Relaxed point defects in Nb9Mo2C9 (P-1)

Each is one defect in a periodic cell, named by the atoms that it adds and removes. Nearby atoms may have rearranged, and its site needn't be the most stable one. Unless it was free, the lattice is the bulk crystal's, which may come from another functional.

O in place of one C atom (C35Mo8Nb36O), relaxed in r2SCAN:
80
Lattice="-6.3074 2.3781 -6.4514 7.3162 6.8441 -0.0362 0.9123 -11.2059 -6.5619" pbc="T T T"
O -0.782 -3.484 -12.405
Nb 0.235 -1.443 -11.884
C -3.571 -4.929 -11.808
C -0.829 -6.377 -11.25
Nb 2.772 -3.043 -11.283
Nb -2.741 -3.051 -11.192
C 1.031 0.443 -11.228
Nb 0.15 -4.491 -10.56
Mo -2.471 -5.777 -10.1
C 0.962 -2.463 -10.103
Mo -0.64 1.012 -10.06
Mo -0.156 -7.384 -9.478
C -1.748 -3.93 -9.479
C 3.715 -3.914 -9.513
Mo 1.694 -0.6 -9.467
C 0.108 2.878 -9.461
Nb -0.839 -2.011 -8.869
Nb 4.633 -1.989 -8.891
Nb 1.038 4.792 -8.857
C -1.821 -6.836 -8.345
Nb -3.558 -3.351 -8.273
Nb 1.884 -3.34 -8.328
C 0.046 -0.02 -8.319
C 0.938 -8.291 -7.758
Nb -0.97 -4.876 -7.65
Nb 4.454 -4.828 -7.739
C -2.669 -1.501 -7.695
C 2.789 -1.469 -7.748
Nb -4.569 1.929 -7.58
Nb 0.87 1.944 -7.625
C 5.495 -2.939 -7.166
Nb 1.872 -6.383 -7.141
C 0.025 -2.936 -7.129
Nb -1.75 0.401 -7.089
Nb 3.714 0.431 -7.132
C 1.887 3.876 -7.121
Nb -0.896 -7.809 -6.542
C -2.699 -4.412 -6.506
C 2.769 -4.389 -6.548
Nb 0.96 -0.989 -6.53
C -0.84 2.403 -6.497
Nb -2.707 5.705 -6.478
Nb 2.819 5.815 -6.494
Nb 1.815 -9.21 -5.978
Nb 3.68 -2.405 -5.959
C 0.031 -5.862 -5.935
Nb -1.787 -2.419 -5.918
C -3.572 0.93 -5.871
C 1.888 0.963 -5.92
Nb 0.051 4.427 -5.935
Nb 1.047 -3.921 -5.423
Nb -2.548 2.854 -5.365
Nb 2.904 2.899 -5.414
C -0.867 -0.513 -5.304
C 4.591 -0.484 -5.348
C 0.973 6.318 -5.318
Nb 5.48 1.369 -4.773
C 1.873 -1.961 -4.72
Nb 0.019 1.341 -4.725
C 3.725 4.856 -4.711
Nb 0.89 -6.801 -4.21
Nb -2.703 -0.001 -4.153
Nb 2.756 0.038 -4.197
C 1.823 -4.866 -3.599
Mo 0.211 -1.369 -3.577
C 3.674 1.964 -3.583
C -1.79 1.937 -3.536
Mo 2.052 5.433 -3.548
Mo 2.537 -2.971 -2.958
C 0.951 0.482 -2.961
Mo 4.395 3.838 -2.949
Nb 1.857 2.392 -2.357
C 0.889 -2.426 -1.822
Nb -0.872 1.046 -1.77
Nb 4.608 1.083 -1.828
C 2.748 4.394 -1.805
C 5.479 2.959 -1.245
Nb 6.474 4.855 -0.724
C 2.732 1.474 -0.621
C 7.311 6.832 -0.04
